Relaxed structures: amorphous As24Sb22Ge5Se49

A learned potential made each cell by melting and quenching, and DFT then relaxed it at 0 K.

A cell of the glass, with its volume free (24 As, 5 Ge, 22 Sb and 49 Se atoms), relaxed in r2SCAN+rVV10:
100
Lattice="14.3444 0 0 0 14.3444 0 0 0 14.3444" pbc="T T T"
Sb 4.64 5.114 0.02
As 0.468 9.942 0.003
As 1.896 12.638 0.336
Se 6.205 13.946 0.404
Ge 4.335 1.151 0.514
Sb 10.451 5.215 0.817
Se 7.703 2.843 0.881
Se 13.187 4.947 0.93
As 3.614 10.973 1.022
Se 9.013 11.735 0.991
Se 12.086 13.929 1.252
As 5.444 3.088 1.61
Se 9.724 7.671 1.59
Sb 2.111 0.591 1.833
Se 2.492 4.166 1.937
Se 4.902 6.889 1.967
As 0.734 8.787 2.204
Se 11.813 10.233 2.332
Sb 6.922 11.797 2.596
Sb 12.743 1.753 2.839
Sb 0.136 5.896 2.956
Sb 10.51 12.356 3.05
As 2.795 9.868 3.077
As 3.716 5.528 3.519
Se 7.461 14.121 3.638
As 13.733 10.181 3.734
Se 10.34 2.224 3.792
Se 7.476 4.925 3.756
Se 12.165 6.826 3.857
Se 4.011 12.981 3.923
As 5.432 3.691 3.998
As 1.734 11.952 3.961
Se 13.575 0.02 4.582
Se 8.429 10.755 4.575
As 13.938 3.911 5.011
Se 2.692 2.174 5.402
Se 5.657 8.055 5.439
As 13.008 8.49 5.463
Ge 7.078 6.168 5.731
Se 0.93 7.693 5.69
Sb 11.454 4.618 5.858
Ge 10.069 1.367 6.039
Sb 7.818 12.936 5.959
Sb 4.188 0.141 6.054
Se 7.73 1.839 6.215
Se 9.252 6.973 6.284
As 1.849 11.097 6.338
Sb 0.278 1.645 6.359
Se 10.353 13.405 6.42
Se 13.827 11.22 6.795
Sb 0.499 5.489 7.102
As 2.022 13.405 7.163
Se 5.764 4.925 7.288
Se 11.375 2.536 7.568
Se 5.27 10.874 7.584
As 8.834 8.858 7.669
Se 12.452 6.076 7.828
As 5.915 8.568 7.796
Sb 7.557 3.325 8.371
As 3.664 7.425 8.818
Se 11.149 10.895 9.097
Se 13.274 13.899 9.065
Se 5.596 2.025 9.426
Se 2.189 9.24 9.372
Se 2.628 13.129 9.445
Sb 13.696 11.369 9.561
As 9.11 7.571 9.745
Se 13.807 2.735 9.881
Sb 4.045 10.963 9.899
Se 2.884 4.272 10.176
Se 9.191 1.212 10.259
As 0.976 5.718 10.559
Ge 10.898 9.088 10.61
Se 13.178 8.332 10.691
Se 4.95 6.982 10.786
Sb 6.884 8.786 10.799
Sb 1.865 2.007 10.951
Se 6.509 13.081 11.107
Sb 10.102 3.511 11.167
As 13.088 0.144 11.416
Sb 6.832 1.363 11.656
Se 7.618 4.313 11.735
As 13.68 4.272 11.716
Sb 10.724 13.332 11.689
Se 13.067 12.214 12.408
Se 1.62 6.799 12.64
Se 10.612 6.201 12.728
Se 3.197 13.175 12.689
Se 4.285 2.336 12.826
Se 10.519 9.971 12.835
As 1.213 3.333 13.142
As 5.448 12.305 13.089
Sb 13.595 7.714 13.233
Se 7.042 8.17 13.341
Se 11.152 2.66 13.407
Ge 9.386 8.068 13.668
Se 2.744 9.429 13.738
As 7.535 4.964 14.066
Sb 9.987 0.376 14.208
Se 0.402 1.324 14.257

A cell of the glass, with its volume free (24 As, 5 Ge, 22 Sb and 49 Se atoms), relaxed in r2SCAN+rVV10:
100
Lattice="14.3151 0 0 0 14.3151 0 0 0 14.3151" pbc="T T T"
Se 2.547 7.482 0.152
Sb 1.125 2.711 0.326
Se 8.957 6.183 0.632
Se 9.527 14.271 0.646
As 3.62 3.672 0.692
Sb 9.912 2.605 0.839
Se 14.02 4.868 0.758
As 12.128 12.159 0.988
Se 13.434 14.152 1.343
Se 8.715 10.588 1.54
Se 13.809 10.466 1.674
As 2.991 5.873 1.856
Ge 6.577 11.617 1.956
Se 5.272 6.541 2.104
Se 11.762 2.783 2.716
As 8.106 2.14 2.769
As 4.446 2.615 2.765
Se 5.046 10.173 3.007
Se 2.39 0.07 3.211
Sb 10.849 7.426 3.227
Se 6.804 13.313 3.541
Se 7.95 4.425 3.616
Ge 5.569 4.634 3.563
Sb 0.052 13.281 3.621
Sb 2.013 2.546 3.94
As 8.947 10.255 3.938
Se 11.338 9.915 3.971
Ge 10.142 1.729 4.13
Se 10.477 13.639 4.057
Se 8.485 7.888 4.255
As 2.375 7.728 4.655
Sb 14.007 7.668 4.793
As 11.052 5.507 5.165
Sb 5.501 11.685 5.265
Se 13.441 5.158 5.397
Se 2.118 11.08 5.44
Se 13.741 0.774 5.47
As 2.628 5.476 5.643
Se 5.076 5.48 5.686
Se 6.801 1.635 5.894
Ge 11.803 13.773 5.992
As 3.868 0.227 6.176
Se 6.036 9.183 6.309
Se 2.644 2.254 6.438
As 10.558 2.725 6.41
Se 7.793 12.422 6.712
Sb 8.009 3.79 6.834
Se 12.576 11.698 6.776
Se 13.966 8.749 7.141
Sb 2.314 8.886 7.108
As 2.222 12.811 7.051
Sb 10.15 8.85 7.329
As 10.363 6.159 7.472
Se 10.628 0.649 7.665
Se 2.213 5.932 7.9
Sb 7.246 0.455 8.164
As 7.516 9.101 8.175
Se 5.999 6.379 8.337
Sb 12.882 5.779 8.446
Sb 14.14 13.171 8.511
As 4.566 0.232 8.554
As 4.035 12.116 8.56
As 7.455 11.459 8.88
Se 12.954 3.226 8.957
Sb 4.731 4.297 9.204
Se 7.237 3.086 9.327
Se 1.614 0.999 9.441
Sb 10.036 11.893 9.642
Se 0.723 11.044 9.789
Se 10.528 9.355 9.886
Sb 5.912 7.624 10.622
Se 11.534 6.366 10.701
As 2.69 12.183 10.658
As 10.282 1.074 11.057
As 13.255 7.974 11.133
Se 0.873 6.479 11.313
Se 4.655 1.249 11.471
Se 10.026 3.405 11.533
Sb 12.67 3.592 11.534
Se 4.422 5.549 11.486
Se 8.085 6.343 11.478
Se 3.853 10.295 11.528
As 2.219 0.796 11.694
Se 13.552 13.665 11.845
Se 1.527 3.133 12.123
Se 9.546 11.891 12.198
Sb 8.396 14.224 12.623
As 12.12 1.104 12.656
As 12.796 11.613 12.905
Sb 8.832 8.192 13.312
Se 7.222 2.838 13.502
Ge 0.475 6.604 13.637
Se 12.942 8.118 13.556
Sb 6.599 5.65 13.745
Se 6.264 8.448 13.663
As 0.636 10.697 13.87
Sb 5.156 1.457 13.987
Sb 3.849 10.792 14.13
Se 5.897 12.443 14.136
Se 2.052 12.626 14.255

A cell of the glass, with its volume free (24 As, 5 Ge, 22 Sb and 49 Se atoms), relaxed in r2SCAN+rVV10:
100
Lattice="14.3175 0 0 0 14.3175 0 0 0 14.3175" pbc="T T T"
Sb 5.427 1.78 0.275
Se 8.738 13.889 0.34
Se 10.699 3.96 0.488
Sb 12.306 6.223 0.775
As 0.172 8.381 0.9
Sb 2.34 6.696 1.051
As 1.57 10.406 1.054
Se 3.23 13.382 1.065
As 14.026 12.017 1.261
Se 4.131 8.58 1.519
Se 7.811 6.533 1.876
Se 7.297 10.612 1.943
Se 11.863 0.502 1.964
Se 0.959 1.951 2.12
As 10.879 9.429 2.128
As 10.002 7.153 2.442
Sb 10.366 2.448 2.732
Se 4.453 5.067 2.745
Sb 9.462 11.616 3.035
Se 4.933 1.81 3.211
Sb 2.665 0.421 3.288
Sb 5.602 7.258 3.294
As 14.254 8.233 3.35
Sb 5.643 11.956 3.424
Se 0.175 12.37 3.611
Sb 1.773 10.209 3.782
Sb 13.427 1.159 4.009
Se 12.233 3.523 4.152
Sb 0.884 5.748 4.239
Se 7.382 13.751 4.168
As 12.051 8.955 4.28
Se 7.451 4.187 4.655
As 11.022 6.677 4.674
Se 5.801 10.045 5.144
Sb 4.561 3.594 5.177
Se 2.833 7.045 5.347
Se 1.807 2.883 5.5
Se 9.331 10.824 5.503
Se 11.058 0.243 5.689
As 9.122 7.626 5.909
Se 3.084 12.57 6.103
Sb 12.111 12.316 6.3
Se 13.807 6.126 6.404
Sb 7.904 2.242 6.487
Sb 8.444 13.079 6.496
Ge 7.781 5.677 6.561
Se 0.238 9.833 6.584
Se 5.725 6.758 7.006
Ge 4.783 11.162 6.953
Se 5.485 1.767 7.09
Se 14.085 13.665 7.367
Sb 1.38 7.615 7.481
Ge 1.636 2.815 7.867
Se 10.653 4.29 7.887
Sb 1.426 11.773 7.954
Se 9.874 8.23 8.105
Se 6.407 12.386 8.116
Se 13.644 2.924 8.407
As 8.284 4.111 8.361
Se 3.884 9.503 8.422
Se 10.64 12.083 8.551
Sb 6.496 8.704 8.653
Se 2.591 0.865 8.826
Se 2.85 4.545 8.952
Se 8.47 0.714 9.318
As 10.842 0.03 9.36
As 13.231 6.475 9.526
Sb 10.554 6.152 9.674
Se 13.989 9.944 10.081
Sb 4.051 2.549 10.199
As 13.908 4.196 10.442
Se 6.546 7.055 10.606
Se 5.734 10.85 11.079
Se 11.776 3.306 11.27
As 13.8 7.898 11.469
Se 13.173 13.7 11.51
Ge 8.17 1.415 11.567
As 8 11.612 11.605
As 10.813 13.197 11.562
Se 7.735 3.714 11.754
As 11.529 8.768 11.841
Se 3.294 8.619 11.868
Ge 13.897 11.475 11.915
Se 2.338 1.957 12.122
Se 6.037 0.394 12.194
As 4.249 4.858 12.413
As 2.447 6.581 12.647
Sb 5.94 8.698 12.571
Se 1.768 12.038 12.601
As 10.037 0.733 13.023
Se 8.691 9.878 13.012
Se 10.635 7.058 13.277
Se 12.302 10.497 13.397
As 6.913 12.783 13.503
Sb 12.775 2.74 13.635
Se 14.184 4.922 13.693
Se 5.903 5.724 13.883
As 3.218 3.224 13.972
As 7.306 3.784 14.155
As 1.099 13.739 14.277

A cell of the glass, with its volume free (24 As, 5 Ge, 22 Sb and 49 Se atoms), relaxed in r2SCAN+rVV10:
100
Lattice="14.3494 0 0 0 14.3494 0 0 0 14.3494" pbc="T T T"
Se 2.185 11.113 0.06
Ge 9.201 1.937 0.327
Ge 14.218 5.72 0.36
Sb 14.135 12.074 0.416
Sb 14.178 2.32 0.786
Se 8.439 8.022 0.931
Se 5.764 3.502 0.968
Se 12.08 6.443 1.201
Ge 2.801 13.041 1.408
As 9.352 10.242 1.507
Se 10.969 13.272 1.539
Se 1.168 4.379 1.867
As 12.783 8.57 2.089
Se 4.305 9.079 2.299
As 6.374 14.137 2.426
Se 12.225 2.648 2.543
As 4.754 12.166 2.513
Se 0.7 13.371 2.487
As 8.389 1.94 2.626
Sb 4.448 4.004 3.144
Sb 8.23 4.804 3.074
As 10.736 9.212 3.325
Ge 9.777 0.028 3.36
Sb 5.779 7.225 3.425
Se 1.458 7.384 3.377
Se 3.518 1.669 3.66
As 2.409 9.584 3.733
Se 7.952 12.796 3.714
As 12.16 11.165 3.945
As 13.526 7.606 4.237
Sb 13.989 2.301 4.412
Se 7.384 8.956 4.526
As 5.578 0.729 4.582
Se 6.483 4.009 4.839
Se 9.801 5.937 4.859
Sb 4.526 12.633 5.167
Se 13.258 14.273 5.202
Se 13.682 9.782 5.29
Sb 3.779 6.592 5.484
As 10.899 14.273 5.621
Se 12.627 3.968 5.842
Se 10.703 11.863 5.755
As 3.711 9.208 5.869
Se 2.371 13.927 5.917
As 8.166 7.264 6.094
Se 1.863 3.942 6.585
Sb 9.412 2.854 6.726
Se 7.934 0.697 7.027
Se 9.874 8.547 7.235
Sb 0.805 12.276 7.182
Se 1.997 8.761 7.491
Ge 14.14 4.538 7.588
Se 5.038 2.337 7.836
Se 4.949 6.141 7.754
Se 13.446 6.774 7.946
As 8.542 10.468 7.915
Se 5.505 12.971 8.217
Se 8.046 4.322 8.349
Se 11.176 2.068 8.496
As 6.421 9.31 8.485
Sb 3.413 4.208 8.65
As 2.483 10.752 8.763
Sb 3.726 0.402 8.967
As 13.367 10.235 9.223
Se 0.196 13.812 9.177
Sb 9.243 0.473 9.29
As 12.464 12.628 9.536
Se 14.104 3.697 9.778
As 7.536 7.677 9.925
Sb 5.274 11.182 10.118
Sb 9.736 10.814 10.348
Sb 7.855 2.793 10.474
Se 10.601 5.715 10.462
Sb 13.156 6.144 10.471
Se 11.906 8.93 10.583
Se 1.013 10.298 10.604
Se 7.61 12.534 10.708
As 5.578 6.543 10.912
Se 4.794 0.953 11.251
Sb 10.55 3.322 11.449
Sb 2.12 6.686 11.711
Se 8.167 9.164 11.773
Se 4.238 8.255 12.017
As 12.377 12.553 12.014
As 10.491 14.137 12.202
Sb 3.588 13.273 12.385
Se 3.248 4.516 12.597
Se 6.959 5.704 12.717
Se 14.249 13.853 12.829
Se 13.574 4.019 13.199
Se 7.426 1.052 13.294
As 9.855 7.959 13.346
Sb 8.071 12.874 13.326
Se 5.477 11.952 13.611
Se 9.687 4.109 13.925
Se 1.048 7.623 13.905
Se 10.86 10.076 13.929
Se 3.108 0.564 14.326
As 11.303 0.728 14.28
Sb 4.852 5.709 14.258

A cell of the glass, with its volume free (24 As, 5 Ge, 22 Sb and 49 Se atoms), relaxed in r2SCAN+rVV10:
100
Lattice="14.38 0 0 0 14.38 0 0 0 14.38" pbc="T T T"
Sb 14.169 8.801 0.148
Sb 10.533 7.698 0.282
Se 3.479 8.087 0.341
Se 3.498 11.816 0.318
Sb 14.092 4.395 0.512
Se 12.196 10.448 0.601
Sb 3.706 5.483 0.789
Sb 9.699 13.37 0.855
Se 0.531 1.961 0.991
As 7.758 2.484 1.047
Se 6.974 10.296 1.202
Sb 9.126 4.611 2.009
Se 11.443 3.423 2.273
Se 1.75 5.256 2.435
Se 5.795 5.57 2.503
As 3.57 9.045 2.531
Se 7.741 13.579 2.539
Se 11.612 14.011 2.533
Se 1.487 10.371 2.656
As 12.508 10.633 3.131
As 8.003 1.445 3.246
Ge 10.508 1.571 3.415
Se 8.31 7.801 3.369
Se 10.258 11.264 3.802
Se 3.725 2.416 3.859
Se 12.186 8.304 3.856
Sb 1.515 7.992 4.027
Se 0.863 13.927 4.051
Se 4.382 12.864 4.28
Se 14.377 2.899 4.546
Ge 10.005 9.025 4.534
As 4.962 6.416 4.574
As 6.4 8.476 4.695
Sb 1.764 11.745 5.077
Sb 2.176 4.179 5.265
Sb 3.551 0.613 5.633
Se 11.592 5.623 5.567
Sb 13.014 13.631 5.603
Se 10.943 1.828 5.746
Sb 6.259 4.329 5.752
Ge 12.609 3.549 5.965
Se 2.962 9.1 5.976
Se 13.632 11.115 5.963
Se 0.61 6.387 6.529
Sb 5.901 12.369 6.496
Se 8.348 5.556 6.567
Se 6.024 0.614 6.664
Ge 7.494 7.762 6.76
Se 9.586 9.007 6.891
As 2.753 7.032 7.338
Se 2.333 2.793 7.604
Se 13.903 0.4 7.746
As 10.817 12.818 7.851
Sb 1.726 13.203 7.874
Se 8.786 2.296 8.12
Sb 12.266 6.236 8.078
Se 4.159 11.659 8.213
Se 12.93 3.697 8.326
As 5.57 4.276 8.372
Se 5.955 8.156 8.487
As 8.388 12.775 8.509
As 0.319 9.526 8.658
As 3.198 4.522 9.013
As 11.223 10.777 9.251
As 2.252 8.198 9.506
Sb 6.637 1.958 9.56
Se 0.511 11.706 9.628
Se 2.734 0.418 9.807
Se 10.208 5.92 9.779
As 8.756 10.675 9.834
As 11.327 14.262 9.826
Sb 6.823 6.035 10.007
Sb 10.063 3.354 10.183
Se 0.477 6.745 10.271
As 8.872 14.179 10.485
As 13.56 8.763 10.752
Sb 0.59 2.088 10.996
Se 5.778 13.29 11.041
As 4.146 3.544 11.135
As 11.665 12.209 11.281
Sb 3.254 12.738 11.388
Se 7.722 3.497 11.461
Se 4.661 5.869 11.604
As 9.202 12.086 11.859
Se 5.845 9.943 12.086
Se 14.329 14.223 12.086
Se 0.665 9.868 12.329
Se 12.843 3.267 12.587
Se 9.307 8.783 12.666
As 2.428 2.949 12.848
Se 1.479 5.139 13.068
As 6.651 13.675 13.223
Se 12.667 6.986 13.353
Sb 6.967 8.357 13.815
As 2.974 13.973 13.77
Sb 12.92 1.045 13.945
Ge 5.744 11.477 13.93
Se 9.382 5.414 13.981
Se 5.023 0.777 14.134
Se 9.445 1.354 14.132

A cell of the glass, with its volume free (24 As, 5 Ge, 22 Sb and 49 Se atoms), relaxed in r2SCAN+rVV10:
100
Lattice="14.2534 0 0 0 14.2534 0 0 0 14.2534" pbc="T T T"
Se 9.732 12.897 0.043
As 14.013 8.122 0.107
Sb 10.506 6.066 0.393
As 2.203 7.643 0.361
Sb 4.209 4.967 0.849
Sb 5.232 0.653 1.424
Sb 7.708 3.798 1.357
Se 9.895 9.471 1.39
Se 7.748 1.151 1.633
Se 12.598 2.551 1.601
Se 13.878 6.264 1.694
Se 0.399 11.213 1.899
Sb 13.215 0.066 2.089
Sb 0.829 3.189 2.169
Se 5.84 6.501 2.246
Sb 10.833 11.716 2.402
Se 1.434 0.631 2.681
As 7.058 12.118 2.714
Sb 2.892 11.01 2.767
Se 3.997 3.385 2.936
Se 6.182 9.892 2.868
Se 10.099 5.534 2.966
As 2.56 8.412 3.422
Se 5.373 13.533 3.702
Sb 9.159 7.795 3.945
Sb 14.231 7.803 4.058
Se 9.882 1.666 4.246
As 8.977 12.474 4.301
Sb 5.06 5.389 4.457
Se 12.394 10.718 4.54
Se 7.361 4.158 4.815
Se 1.133 5.573 4.794
Ge 5.616 9.273 5.122
Se 1.926 11.803 5.139
As 11.246 3.324 5.391
Se 13.382 2.12 5.498
Se 7.04 7.393 5.601
As 3.456 8.257 5.666
Sb 13.204 13.633 5.672
As 6.416 2.229 5.81
Se 8.785 10.579 5.76
Sb 2.589 0.182 5.879
Se 10.861 7.436 5.901
As 8.628 1.078 6.243
Ge 11.015 9.782 6.17
Se 5.532 11.113 6.611
Se 2.593 3.066 6.742
Se 0.192 8.59 6.849
Sb 3.012 10.458 7.104
As 10.957 13.789 7.096
Sb 1.086 6.261 7.314
As 9.859 2.947 7.489
Se 13.049 4.953 7.625
Se 0.699 13.777 7.599
Se 4.346 14.152 7.844
Sb 5.927 5.543 8.148
Sb 14.224 2.67 8.192
As 6.357 2.854 8.231
Se 11.729 10.19 8.407
As 11.534 1.442 8.516
As 4.001 2.189 8.451
Se 8.443 6.039 8.732
Se 8.108 11.927 8.847
As 8.317 8.522 8.887
Ge 10.482 12.174 8.893
Se 5.926 8.703 9.308
Sb 11.389 6.842 9.615
Se 0.797 4.116 10.501
Se 5.225 5.209 10.613
Se 13.674 7.775 10.584
As 2.87 7.977 10.705
Se 8.597 1.888 10.786
As 10.856 1.161 10.909
Se 1.366 0.62 11.038
Se 4.149 11.664 10.975
Sb 3.216 2.458 11.096
Se 11.28 4.722 11.138
As 9.442 8.09 11.142
As 10.811 12.934 11.213
Se 5.273 0.704 11.301
As 5.269 7.557 11.327
Sb 8.05 12.791 11.37
Sb 8.731 4.457 11.772
Se 11.066 9.691 11.954
Ge 2.789 10.032 12.038
Sb 14.192 2.425 12.324
As 2.281 6.346 12.443
Se 0.542 10.779 12.363
As 14.027 6.417 12.512
Se 7.501 10.422 12.481
As 3.937 13.451 12.604
Ge 9.575 10.654 13.58
Se 5.894 3.519 13.729
Se 13.444 13.66 13.809
Se 1.907 2.948 14.004
Se 9.872 3.465 14.014
Se 8.171 6.677 13.977
As 1.16 12.328 14.128
Se 3.696 9.502 14.183
Se 5.619 12.755 14.204
